Relaxed structures from a DFT study of an adlayer of C2H5 on Al-terminated Al3Ta(110)

They can include metastable forms and reference structures, such as a clean host or a free molecule. Learned potentials proposed many of the starting structures, and made any amorphous part.

A slab (Al66C2H5Ta18), relaxed in rev-vdW-DF2 with the first 48 atoms held:
91
Lattice="10.8783 0 0 -2.7196 12.8247 0 0 0 27.5" pbc="T T F"
Al 1.36 2.138 6
Al 4.079 2.138 6
Al 6.799 2.138 6
Al 9.518 2.138 6
Al -1.36 6.412 6
Al 1.36 6.412 6
Al 4.079 6.412 6
Al 6.799 6.412 6
Al -1.36 10.687 6
Al 1.36 10.687 6
Al 4.079 10.687 6
Al 6.799 10.687 6
Al 0 0 7.36
Ta 2.72 0 7.36
Al 5.439 0 7.36
Ta 8.159 0 7.36
Ta 0 4.275 7.36
Al 2.72 4.275 7.36
Ta 5.439 4.275 7.36
Al 8.159 4.275 7.36
Al 0 8.55 7.36
Ta 2.72 8.55 7.36
Al 5.439 8.55 7.36
Ta 8.159 8.55 7.36
Al 1.36 2.138 8.72
Al 4.079 2.138 8.72
Al 6.799 2.138 8.72
Al 9.518 2.138 8.72
Al -1.36 6.412 8.72
Al 1.36 6.412 8.72
Al 4.079 6.412 8.72
Al 6.799 6.412 8.72
Al -1.36 10.687 8.72
Al 1.36 10.687 8.72
Al 4.079 10.687 8.72
Al 6.799 10.687 8.72
Ta 0 0 10.079
Al 2.72 0 10.079
Ta 5.439 0 10.079
Al 8.159 0 10.079
Al 0 4.275 10.079
Ta 2.72 4.275 10.079
Al 5.439 4.275 10.079
Ta 8.159 4.275 10.079
Ta 0 8.55 10.079
Al 2.72 8.55 10.079
Ta 5.439 8.55 10.079
Al 8.159 8.55 10.079
Al 1.357 2.142 11.39
Al 4.079 2.138 11.408
Al 6.801 2.132 11.392
Al 1.363 6.413 11.414
Al 4.082 6.417 11.41
Al 6.803 6.411 11.413
Al 9.518 6.406 11.413
Al -1.364 10.689 11.414
Al 1.357 10.683 11.41
Al 4.076 10.686 11.414
Al 6.799 10.693 11.413
Al 9.518 2.137 11.491
Ta 2.712 0.002 12.786
Ta 8.137 0.004 12.773
Ta 0.021 4.27 12.772
Ta 5.448 4.274 12.786
Ta 8.159 8.55 12.797
Ta 2.72 8.55 12.789
Al 10.855 0.052 13.023
Al 8.183 4.224 13.019
Al 2.733 4.287 12.988
Al 0 8.546 13.004
Al 5.439 8.553 13.003
Al 2.706 12.813 12.986
Al 4.08 2.137 14.044
Al 6.782 2.106 14.013
Al 1.38 2.169 14.011
Al 1.36 6.4 14.05
Al 6.806 6.405 14.047
Al -1.367 10.695 14.048
Al 4.079 10.699 14.049
Al -1.348 6.396 14.051
Al 4.083 6.412 14.052
Al 1.356 10.688 14.051
Al 6.788 10.703 14.051
Al 9.519 2.14 14.358
C 9.524 2.112 16.376
H 9.247 1.084 16.671
H 8.692 2.759 16.713
H 0.79 1.879 16.774
H 0.236 3.566 16.779
C -0.052 2.539 17.059
H -0.117 2.502 18.16

A slab (Al66C2H5Ta18), relaxed in rev-vdW-DF2 with the first 48 atoms held:
91
Lattice="10.8783 0 0 -2.7196 12.8247 0 0 0 27.5" pbc="T T F"
Al 1.36 2.138 6
Al 4.079 2.138 6
Al 6.799 2.138 6
Al 9.518 2.138 6
Al -1.36 6.412 6
Al 1.36 6.412 6
Al 4.079 6.412 6
Al 6.799 6.412 6
Al -1.36 10.687 6
Al 1.36 10.687 6
Al 4.079 10.687 6
Al 6.799 10.687 6
Al 0 0 7.36
Ta 2.72 0 7.36
Al 5.439 0 7.36
Ta 8.159 0 7.36
Ta 0 4.275 7.36
Al 2.72 4.275 7.36
Ta 5.439 4.275 7.36
Al 8.159 4.275 7.36
Al 0 8.55 7.36
Ta 2.72 8.55 7.36
Al 5.439 8.55 7.36
Ta 8.159 8.55 7.36
Al 1.36 2.138 8.72
Al 4.079 2.138 8.72
Al 6.799 2.138 8.72
Al 9.518 2.138 8.72
Al -1.36 6.412 8.72
Al 1.36 6.412 8.72
Al 4.079 6.412 8.72
Al 6.799 6.412 8.72
Al -1.36 10.687 8.72
Al 1.36 10.687 8.72
Al 4.079 10.687 8.72
Al 6.799 10.687 8.72
Ta 0 0 10.079
Al 2.72 0 10.079
Ta 5.439 0 10.079
Al 8.159 0 10.079
Al 0 4.275 10.079
Ta 2.72 4.275 10.079
Al 5.439 4.275 10.079
Ta 8.159 4.275 10.079
Ta 0 8.55 10.079
Al 2.72 8.55 10.079
Ta 5.439 8.55 10.079
Al 8.159 8.55 10.079
Al 4.078 2.132 11.393
Al 6.8 2.138 11.407
Al 9.52 2.143 11.392
Al 1.359 6.406 11.413
Al 4.075 6.41 11.413
Al 6.797 6.417 11.412
Al 9.516 6.414 11.413
Al -1.36 10.693 11.414
Al 1.362 10.685 11.413
Al 4.081 10.683 11.412
Al 6.802 10.69 11.413
Al 1.359 2.138 11.489
Ta 2.742 0.001 12.771
Ta 8.166 0.003 12.786
Ta -0.023 4.272 12.771
Ta 5.433 4.273 12.787
Ta 2.722 8.541 12.793
Ta 8.156 8.558 12.793
Al 0.024 0.051 13.017
Al 2.694 4.22 13.024
Al 8.145 4.289 12.986
Al 0 8.55 13.008
Al 5.439 8.55 13
Al 2.733 12.811 12.987
Al 4.097 2.106 14.012
Al 6.799 2.137 14.045
Al 9.504 2.171 14.011
Al 1.347 6.392 14.05
Al 4.069 6.404 14.047
Al 6.808 10.695 14.048
Al -1.357 6.402 14.05
Al 6.797 6.415 14.052
Al -1.347 10.706 14.052
Al 1.358 10.697 14.05
Al 4.082 10.685 14.052
Al 1.362 2.125 14.361
C 1.354 2.148 16.382
H 2.175 1.496 16.728
H 0.42 1.665 16.727
H 2.429 4.032 16.698
H 0.667 4.211 16.651
C 1.481 3.548 16.991
H 1.451 3.531 18.093

A slab (Al66C2H5Ta18), relaxed in rev-vdW-DF2 with the first 48 atoms held:
91
Lattice="10.8783 0 0 -2.7196 12.8247 0 0 0 27.5" pbc="T T F"
Al 1.36 2.138 6
Al 4.079 2.138 6
Al 6.799 2.138 6
Al 9.518 2.138 6
Al -1.36 6.412 6
Al 1.36 6.412 6
Al 4.079 6.412 6
Al 6.799 6.412 6
Al -1.36 10.687 6
Al 1.36 10.687 6
Al 4.079 10.687 6
Al 6.799 10.687 6
Al 0 0 7.36
Ta 2.72 0 7.36
Al 5.439 0 7.36
Ta 8.159 0 7.36
Ta 0 4.275 7.36
Al 2.72 4.275 7.36
Ta 5.439 4.275 7.36
Al 8.159 4.275 7.36
Al 0 8.55 7.36
Ta 2.72 8.55 7.36
Al 5.439 8.55 7.36
Ta 8.159 8.55 7.36
Al 1.36 2.138 8.72
Al 4.079 2.138 8.72
Al 6.799 2.138 8.72
Al 9.518 2.138 8.72
Al -1.36 6.412 8.72
Al 1.36 6.412 8.72
Al 4.079 6.412 8.72
Al 6.799 6.412 8.72
Al -1.36 10.687 8.72
Al 1.36 10.687 8.72
Al 4.079 10.687 8.72
Al 6.799 10.687 8.72
Ta 0 0 10.079
Al 2.72 0 10.079
Ta 5.439 0 10.079
Al 8.159 0 10.079
Al 0 4.275 10.079
Ta 2.72 4.275 10.079
Al 5.439 4.275 10.079
Ta 8.159 4.275 10.079
Ta 0 8.55 10.079
Al 2.72 8.55 10.079
Ta 5.439 8.55 10.079
Al 8.159 8.55 10.079
Al 1.362 2.142 11.41
Al 4.084 2.136 11.413
Al 6.799 2.131 11.412
Al 9.521 2.138 11.414
Al 1.357 6.411 11.414
Al 4.079 6.418 11.413
Al 6.795 6.414 11.413
Al 9.516 6.408 11.41
Al -1.36 10.687 11.408
Al 1.362 10.682 11.391
Al 6.797 10.692 11.391
Al 4.08 10.688 11.491
Ta 2.728 -0.001 12.787
Ta 0 4.275 12.789
Ta 5.439 4.274 12.797
Ta 2.698 8.552 12.771
Ta 8.15 8.552 12.787
Ta 5.461 12.821 12.771
Al 0.014 0.012 12.986
Al 2.72 4.278 13.003
Al 8.159 4.271 13.003
Al -0.014 8.538 12.986
Al 5.415 8.598 13.018
Al 2.745 12.772 13.024
Al 4.087 2.131 14.046
Al 6.811 2.12 14.05
Al 9.518 2.126 14.049
Al 1.359 6.423 14.049
Al 6.792 6.419 14.048
Al -1.361 10.687 14.046
Al 1.341 10.656 14.011
Al 6.814 10.72 14.011
Al 1.363 2.138 14.052
Al 4.068 6.428 14.052
Al 9.515 6.412 14.051
Al 4.078 10.675 14.359
C 4.085 10.696 16.38
H 3.262 10.046 16.724
H 5.017 10.207 16.724
H 3.019 12.583 16.7
H 4.781 12.754 16.656
C 3.964 12.094 16.993
H 3.992 12.074 18.095

A slab (Al66C2H5Ta18), relaxed in rev-vdW-DF2 with the first 48 atoms held:
91
Lattice="10.8783 0 0 -2.7196 12.8247 0 0 0 27.5" pbc="T T F"
Al 1.36 2.138 6
Al 4.079 2.138 6
Al 6.799 2.138 6
Al 9.518 2.138 6
Al -1.36 6.412 6
Al 1.36 6.412 6
Al 4.079 6.412 6
Al 6.799 6.412 6
Al -1.36 10.687 6
Al 1.36 10.687 6
Al 4.079 10.687 6
Al 6.799 10.687 6
Al 0 0 7.36
Ta 2.72 0 7.36
Al 5.439 0 7.36
Ta 8.159 0 7.36
Ta 0 4.275 7.36
Al 2.72 4.275 7.36
Ta 5.439 4.275 7.36
Al 8.159 4.275 7.36
Al 0 8.55 7.36
Ta 2.72 8.55 7.36
Al 5.439 8.55 7.36
Ta 8.159 8.55 7.36
Al 1.36 2.138 8.72
Al 4.079 2.138 8.72
Al 6.799 2.138 8.72
Al 9.518 2.138 8.72
Al -1.36 6.412 8.72
Al 1.36 6.412 8.72
Al 4.079 6.412 8.72
Al 6.799 6.412 8.72
Al -1.36 10.687 8.72
Al 1.36 10.687 8.72
Al 4.079 10.687 8.72
Al 6.799 10.687 8.72
Ta 0 0 10.079
Al 2.72 0 10.079
Ta 5.439 0 10.079
Al 8.159 0 10.079
Al 0 4.275 10.079
Ta 2.72 4.275 10.079
Al 5.439 4.275 10.079
Ta 8.159 4.275 10.079
Ta 0 8.55 10.079
Al 2.72 8.55 10.079
Ta 5.439 8.55 10.079
Al 8.159 8.55 10.079
Al 1.357 2.139 11.413
Al 4.079 2.131 11.414
Al 6.795 2.135 11.413
Al 9.517 2.142 11.412
Al -1.356 6.415 11.413
Al 1.36 6.419 11.414
Al 4.082 6.41 11.413
Al 6.801 6.407 11.412
Al -1.358 10.692 11.392
Al 4.077 10.682 11.392
Al 6.799 10.687 11.407
Al 1.36 10.687 11.489
Ta -0.002 4.283 12.793
Ta 5.441 4.266 12.793
Ta 2.741 8.552 12.771
Ta 8.165 8.552 12.786
Ta -0.023 12.821 12.773
Ta 5.433 12.822 12.786
Al 10.865 0.013 12.986
Al 2.72 4.274 13.008
Al 8.158 4.274 13
Al 5.452 8.536 12.989
Al 0.024 8.601 13.017
Al 2.695 12.77 13.024
Al 6.789 2.129 14.048
Al -1.351 6.42 14.048
Al -1.378 10.719 14.012
Al 4.098 10.654 14.012
Al 6.799 10.687 14.044
Al 1.362 2.127 14.05
Al 4.067 2.118 14.052
Al 9.516 2.139 14.052
Al 1.372 6.431 14.052
Al 4.077 6.423 14.05
Al 6.801 6.41 14.052
Al 1.36 10.681 14.359
C 1.344 10.688 16.378
H 0.471 10.09 16.7
H 1.126 11.729 16.68
H 2.839 9.137 16.775
H 3.493 10.785 16.803
C 2.609 10.174 17.069
H 2.532 10.199 18.169

A slab (Al66C2H5Ta18), relaxed in rev-vdW-DF2 with the first 48 atoms held:
91
Lattice="10.8783 0 0 -2.7196 12.8247 0 0 0 27.5" pbc="T T F"
Al 1.36 2.138 6
Al 4.079 2.138 6
Al 6.799 2.138 6
Al 9.518 2.138 6
Al -1.36 6.412 6
Al 1.36 6.412 6
Al 4.079 6.412 6
Al 6.799 6.412 6
Al -1.36 10.687 6
Al 1.36 10.687 6
Al 4.079 10.687 6
Al 6.799 10.687 6
Al 0 0 7.36
Ta 2.72 0 7.36
Al 5.439 0 7.36
Ta 8.159 0 7.36
Ta 0 4.275 7.36
Al 2.72 4.275 7.36
Ta 5.439 4.275 7.36
Al 8.159 4.275 7.36
Al 0 8.55 7.36
Ta 2.72 8.55 7.36
Al 5.439 8.55 7.36
Ta 8.159 8.55 7.36
Al 1.36 2.138 8.72
Al 4.079 2.138 8.72
Al 6.799 2.138 8.72
Al 9.518 2.138 8.72
Al -1.36 6.412 8.72
Al 1.36 6.412 8.72
Al 4.079 6.412 8.72
Al 6.799 6.412 8.72
Al -1.36 10.687 8.72
Al 1.36 10.687 8.72
Al 4.079 10.687 8.72
Al 6.799 10.687 8.72
Ta 0 0 10.079
Al 2.72 0 10.079
Ta 5.439 0 10.079
Al 8.159 0 10.079
Al 0 4.275 10.079
Ta 2.72 4.275 10.079
Al 5.439 4.275 10.079
Ta 8.159 4.275 10.079
Ta 0 8.55 10.079
Al 2.72 8.55 10.079
Ta 5.439 8.55 10.079
Al 8.159 8.55 10.079
Al 1.36 2.131 11.412
Al 4.082 2.138 11.414
Al 6.801 2.142 11.41
Al 9.523 2.136 11.413
Al -1.36 6.418 11.413
Al 1.355 6.414 11.413
Al 4.077 6.408 11.41
Al 6.796 6.411 11.414
Al 1.357 10.692 11.391
Al 4.079 10.687 11.408
Al 6.801 10.682 11.391
Al -1.36 10.688 11.491
Ta 8.167 -0.001 12.787
Ta 0 4.274 12.797
Ta 5.439 4.275 12.789
Ta 2.71 8.552 12.787
Ta 8.137 8.552 12.772
Ta 0.021 12.822 12.771
Al 5.453 0.012 12.986
Al 2.719 4.271 13.003
Al 8.158 4.278 13.003
Al 5.425 8.538 12.986
Al -0.024 8.599 13.02
Al -2.695 12.772 13.023
Al 1.371 2.119 14.05
Al 4.079 2.125 14.049
Al 9.526 2.131 14.046
Al 1.352 6.419 14.048
Al 6.798 6.423 14.049
Al 1.374 10.72 14.012
Al 4.078 10.687 14.046
Al 6.78 10.656 14.011
Al 6.802 2.138 14.052
Al 4.075 6.412 14.051
Al 9.507 6.427 14.051
Al -1.361 10.677 14.359
C -1.368 10.709 16.38
H 1.801 0.011 16.643
H 8.762 9.971 16.72
H -0.391 10.337 16.741
H 8.228 12.464 16.668
C -1.659 12.089 16.977
H -1.643 12.083 18.08

A slab (Al66C6H15Ta18), relaxed in rev-vdW-DF2 with the first 48 atoms held:
105
Lattice="10.8783 0 0 -2.7196 12.8247 0 0 0 27.5" pbc="T T F"
Al 1.36 2.138 6
Al 4.079 2.138 6
Al 6.799 2.138 6
Al 9.518 2.138 6
Al -1.36 6.412 6
Al 1.36 6.412 6
Al 4.079 6.412 6
Al 6.799 6.412 6
Al -1.36 10.687 6
Al 1.36 10.687 6
Al 4.079 10.687 6
Al 6.799 10.687 6
Al 0 0 7.36
Ta 2.72 0 7.36
Al 5.439 0 7.36
Ta 8.159 0 7.36
Ta 0 4.275 7.36
Al 2.72 4.275 7.36
Ta 5.439 4.275 7.36
Al 8.159 4.275 7.36
Al 0 8.55 7.36
Ta 2.72 8.55 7.36
Al 5.439 8.55 7.36
Ta 8.159 8.55 7.36
Al 1.36 2.138 8.72
Al 4.079 2.138 8.72
Al 6.799 2.138 8.72
Al 9.518 2.138 8.72
Al -1.36 6.412 8.72
Al 1.36 6.412 8.72
Al 4.079 6.412 8.72
Al 6.799 6.412 8.72
Al -1.36 10.687 8.72
Al 1.36 10.687 8.72
Al 4.079 10.687 8.72
Al 6.799 10.687 8.72
Ta 0 0 10.079
Al 2.72 0 10.079
Ta 5.439 0 10.079
Al 8.159 0 10.079
Al 0 4.275 10.079
Ta 2.72 4.275 10.079
Al 5.439 4.275 10.079
Ta 8.159 4.275 10.079
Ta 0 8.55 10.079
Al 2.72 8.55 10.079
Ta 5.439 8.55 10.079
Al 8.159 8.55 10.079
Al 1.356 2.135 11.37
Al 6.796 2.14 11.372
Al -1.353 6.408 11.414
Al 1.371 6.407 11.414
Al 4.088 6.414 11.415
Al 6.809 6.418 11.417
Al -1.37 10.684 11.393
Al 1.356 10.689 11.409
Al 4.072 10.691 11.393
Al 4.077 2.143 11.485
Al 9.517 2.131 11.494
Al 6.795 10.689 11.491
Ta 8.103 0.001 12.74
Ta 2.684 0.001 12.762
Ta 0.034 4.264 12.77
Ta 5.469 4.281 12.768
Ta 2.726 8.55 12.793
Ta 8.184 8.552 12.778
Al 5.39 0.052 12.995
Al 2.758 4.238 13.003
Al 8.198 4.238 13.014
Al 0.014 8.538 12.986
Al 5.464 8.608 13.027
Al 8.099 12.812 13.008
Al 1.355 2.13 13.968
Al 6.807 2.129 13.969
Al 1.371 6.395 14.048
Al 6.823 6.414 14.05
Al -1.349 10.674 14.008
Al 1.346 10.705 14.049
Al 4.052 10.739 14.007
Al -1.344 6.405 14.054
Al 4.109 6.402 14.052
Al 4.08 2.136 14.353
Al 9.506 2.101 14.364
Al 6.784 10.725 14.371
C 4.131 2.107 16.37
C 9.592 2.063 16.38
C 6.82 10.748 16.389
H 3.737 1.123 16.68
H 9.069 1.146 16.702
H 0.734 1.266 16.701
H 6.24 1.605 16.712
H 3.398 2.856 16.724
H 8.977 2.91 16.737
H 0.646 3.045 16.708
H 5.903 3.352 16.715
H 7.254 9.786 16.713
H 7.542 11.529 16.694
H 4.749 10.182 16.834
H 5.013 11.937 16.753
C 0.11 2.126 17.006
C 5.497 2.369 17.01
C 5.47 10.985 17.073
H 0.082 2.117 18.109
H 5.46 2.351 18.113
H 5.552 11.019 18.173

A slab (Al66C6H15Ta18), relaxed in rev-vdW-DF2 with the first 48 atoms held:
105
Lattice="10.8783 0 0 -2.7196 12.8247 0 0 0 27.5" pbc="T T F"
Al 1.36 2.138 6
Al 4.079 2.138 6
Al 6.799 2.138 6
Al 9.518 2.138 6
Al -1.36 6.412 6
Al 1.36 6.412 6
Al 4.079 6.412 6
Al 6.799 6.412 6
Al -1.36 10.687 6
Al 1.36 10.687 6
Al 4.079 10.687 6
Al 6.799 10.687 6
Al 0 0 7.36
Ta 2.72 0 7.36
Al 5.439 0 7.36
Ta 8.159 0 7.36
Ta 0 4.275 7.36
Al 2.72 4.275 7.36
Ta 5.439 4.275 7.36
Al 8.159 4.275 7.36
Al 0 8.55 7.36
Ta 2.72 8.55 7.36
Al 5.439 8.55 7.36
Ta 8.159 8.55 7.36
Al 1.36 2.138 8.72
Al 4.079 2.138 8.72
Al 6.799 2.138 8.72
Al 9.518 2.138 8.72
Al -1.36 6.412 8.72
Al 1.36 6.412 8.72
Al 4.079 6.412 8.72
Al 6.799 6.412 8.72
Al -1.36 10.687 8.72
Al 1.36 10.687 8.72
Al 4.079 10.687 8.72
Al 6.799 10.687 8.72
Ta 0 0 10.079
Al 2.72 0 10.079
Ta 5.439 0 10.079
Al 8.159 0 10.079
Al 0 4.275 10.079
Ta 2.72 4.275 10.079
Al 5.439 4.275 10.079
Ta 8.159 4.275 10.079
Ta 0 8.55 10.079
Al 2.72 8.55 10.079
Ta 5.439 8.55 10.079
Al 8.159 8.55 10.079
Al 1.354 2.133 11.396
Al 6.79 2.142 11.39
Al 9.515 2.137 11.409
Al -1.349 6.417 11.414
Al 1.369 6.412 11.415
Al 4.088 6.407 11.417
Al 6.806 6.415 11.415
Al -1.363 10.685 11.372
Al 4.075 10.688 11.37
Al 4.075 2.135 11.493
Al 1.359 10.694 11.493
Al 6.796 10.683 11.485
Ta 2.665 -0.001 12.741
Ta 8.122 0.001 12.759
Ta 0.009 4.276 12.794
Ta 5.462 4.271 12.778
Ta 2.75 8.551 12.773
Ta 8.189 8.552 12.766
Al 5.379 0.016 13.014
Al 2.745 4.22 13.023
Al 8.173 4.287 12.987
Al 0.038 8.595 13.01
Al 5.476 8.586 13.01
Al 8.109 12.779 12.989
Al 1.335 2.088 14.011
Al 9.506 2.119 14.05
Al 6.812 2.152 14.005
Al -1.348 6.428 14.05
Al -1.361 10.702 13.969
Al 4.068 10.699 13.968
Al 1.386 6.423 14.051
Al 4.103 6.41 14.05
Al 6.816 6.418 14.052
Al 4.065 2.104 14.373
Al 1.351 10.719 14.365
Al 6.795 10.695 14.351
C 4.12 2.059 16.389
C 1.348 10.722 16.383
C 6.768 10.69 16.368
H 3.565 1.155 16.697
H 3.521 2.922 16.735
H 7.052 9.67 16.683
H 1.798 9.767 16.706
H 4.617 10.443 16.733
H 7.586 11.352 16.708
H 2.044 11.516 16.712
H -0.489 11.871 16.723
H 5.158 12.134 16.719
H 6.104 1.202 16.758
H 6.074 2.982 16.757
H -0.723 10.109 16.769
C 5.502 2.083 17.046
C -0.022 10.921 17.037
C 5.449 11.114 17.02
H 5.449 2.081 18.149
H 0.032 10.937 18.14
H 5.495 11.097 18.122

A slab (Al66C6H15Ta18), relaxed in rev-vdW-DF2 with the first 48 atoms held:
105
Lattice="10.8783 0 0 -2.7196 12.8247 0 0 0 27.5" pbc="T T F"
Al 1.36 2.138 6
Al 4.079 2.138 6
Al 6.799 2.138 6
Al 9.518 2.138 6
Al -1.36 6.412 6
Al 1.36 6.412 6
Al 4.079 6.412 6
Al 6.799 6.412 6
Al -1.36 10.687 6
Al 1.36 10.687 6
Al 4.079 10.687 6
Al 6.799 10.687 6
Al 0 0 7.36
Ta 2.72 0 7.36
Al 5.439 0 7.36
Ta 8.159 0 7.36
Ta 0 4.275 7.36
Al 2.72 4.275 7.36
Ta 5.439 4.275 7.36
Al 8.159 4.275 7.36
Al 0 8.55 7.36
Ta 2.72 8.55 7.36
Al 5.439 8.55 7.36
Ta 8.159 8.55 7.36
Al 1.36 2.138 8.72
Al 4.079 2.138 8.72
Al 6.799 2.138 8.72
Al 9.518 2.138 8.72
Al -1.36 6.412 8.72
Al 1.36 6.412 8.72
Al 4.079 6.412 8.72
Al 6.799 6.412 8.72
Al -1.36 10.687 8.72
Al 1.36 10.687 8.72
Al 4.079 10.687 8.72
Al 6.799 10.687 8.72
Ta 0 0 10.079
Al 2.72 0 10.079
Ta 5.439 0 10.079
Al 8.159 0 10.079
Al 0 4.275 10.079
Ta 2.72 4.275 10.079
Al 5.439 4.275 10.079
Ta 8.159 4.275 10.079
Ta 0 8.55 10.079
Al 2.72 8.55 10.079
Ta 5.439 8.55 10.079
Al 8.159 8.55 10.079
Al 1.354 2.133 11.395
Al 6.79 2.142 11.391
Al 9.514 2.137 11.409
Al -1.349 6.417 11.414
Al 1.369 6.412 11.414
Al 4.088 6.407 11.417
Al 6.806 6.414 11.415
Al -1.363 10.686 11.373
Al 4.074 10.689 11.369
Al 4.075 2.135 11.492
Al 1.359 10.693 11.494
Al 6.795 10.682 11.484
Ta 2.665 0 12.742
Ta 8.122 0.001 12.76
Ta 0.009 4.275 12.794
Ta 5.463 4.27 12.778
Ta 2.75 8.551 12.772
Ta 8.19 8.552 12.765
Al 5.38 0.013 13.017
Al 2.745 4.22 13.022
Al 8.174 4.286 12.988
Al 0.039 8.59 13.007
Al 5.477 8.582 13.009
Al 8.11 12.775 12.991
Al 1.334 2.09 14.01
Al 9.506 2.118 14.049
Al 6.812 2.152 14.006
Al -1.348 6.428 14.05
Al 4.103 6.41 14.049
Al -1.352 10.698 13.969
Al 4.076 10.694 13.967
Al 1.387 6.423 14.051
Al 6.816 6.417 14.053
Al 4.063 2.104 14.372
Al 1.352 10.712 14.364
Al 6.796 10.692 14.351
C 4.116 2.086 16.389
C 1.427 10.745 16.38
C 6.838 10.729 16.368
H 3.415 1.301 16.723
H 6.206 2.658 16.729
H 3.686 3.05 16.72
H 8.576 9.442 16.729
H 3.165 9.459 16.741
H 0.68 10.011 16.738
H 6.083 10.002 16.721
H -1.922 11.179 16.724
H 3.553 11.193 16.7
H 1.053 11.736 16.69
H 6.468 11.726 16.67
H 5.925 0.9 16.754
C 5.488 1.874 17.035
C 8.192 10.435 17.019
C 2.788 10.458 17.019
H 5.448 1.902 18.138
H 2.758 10.503 18.121
H 8.147 10.459 18.121

A slab (Al66C6H15Ta18), relaxed in rev-vdW-DF2 with the first 48 atoms held:
105
Lattice="10.8783 0 0 -2.7196 12.8247 0 0 0 27.5" pbc="T T F"
Al 1.36 2.138 6
Al 4.079 2.138 6
Al 6.799 2.138 6
Al 9.518 2.138 6
Al -1.36 6.412 6
Al 1.36 6.412 6
Al 4.079 6.412 6
Al 6.799 6.412 6
Al -1.36 10.687 6
Al 1.36 10.687 6
Al 4.079 10.687 6
Al 6.799 10.687 6
Al 0 0 7.36
Ta 2.72 0 7.36
Al 5.439 0 7.36
Ta 8.159 0 7.36
Ta 0 4.275 7.36
Al 2.72 4.275 7.36
Ta 5.439 4.275 7.36
Al 8.159 4.275 7.36
Al 0 8.55 7.36
Ta 2.72 8.55 7.36
Al 5.439 8.55 7.36
Ta 8.159 8.55 7.36
Al 1.36 2.138 8.72
Al 4.079 2.138 8.72
Al 6.799 2.138 8.72
Al 9.518 2.138 8.72
Al -1.36 6.412 8.72
Al 1.36 6.412 8.72
Al 4.079 6.412 8.72
Al 6.799 6.412 8.72
Al -1.36 10.687 8.72
Al 1.36 10.687 8.72
Al 4.079 10.687 8.72
Al 6.799 10.687 8.72
Ta 0 0 10.079
Al 2.72 0 10.079
Ta 5.439 0 10.079
Al 8.159 0 10.079
Al 0 4.275 10.079
Ta 2.72 4.275 10.079
Al 5.439 4.275 10.079
Ta 8.159 4.275 10.079
Ta 0 8.55 10.079
Al 2.72 8.55 10.079
Ta 5.439 8.55 10.079
Al 8.159 8.55 10.079
Al 1.363 2.14 11.369
Al 6.804 2.134 11.368
Al -1.359 6.407 11.41
Al 1.365 6.411 11.415
Al 4.083 6.416 11.416
Al 6.802 6.412 11.416
Al -1.369 10.688 11.412
Al 1.354 10.684 11.388
Al 6.793 10.694 11.391
Al 4.087 2.13 11.49
Al 9.523 2.139 11.491
Al 4.068 10.692 11.494
Ta 8.151 0.004 12.742
Ta 0.03 4.276 12.766
Ta 5.47 4.268 12.771
Ta 8.15 8.549 12.791
Ta 2.697 8.556 12.779
Ta -0.024 12.822 12.761
Al 10.852 0.05 12.999
Al 2.755 4.244 13.008
Al 8.196 4.232 13.007
Al -0.015 8.537 12.981
Al 5.415 8.6 13.03
Al 2.708 12.808 12.999
Al 1.363 2.137 13.972
Al 6.811 2.114 13.968
Al 1.371 6.41 14.044
Al 6.795 6.4 14.044
Al -1.377 10.702 14.043
Al 1.318 10.674 14.011
Al 6.799 10.737 14.011
Al -1.349 6.396 14.052
Al 4.085 6.41 14.056
Al 4.086 2.135 14.343
Al 9.529 2.13 14.349
Al 4.066 10.704 14.346
C 4.077 2.094 16.361
C 9.482 2.144 16.369
C 4.02 10.794 16.364
H 3.389 11.661 16.638
H 2.407 0.715 16.701
H 7.526 1.202 16.678
H 10.084 1.282 16.714
H 4.866 1.389 16.684
H 1.939 2.428 16.735
H 7.484 2.981 16.716
H 10.023 3.049 16.697
H 4.407 3.094 16.694
H 3.482 9.896 16.716
H 5.943 11.791 16.71
H 6.016 10.018 16.833
C 2.742 1.718 17.012
C 8.087 2.099 16.998
C 5.387 10.9 17.049
H 2.794 1.722 18.114
H 8.117 2.076 18.101
H 5.306 10.971 18.147
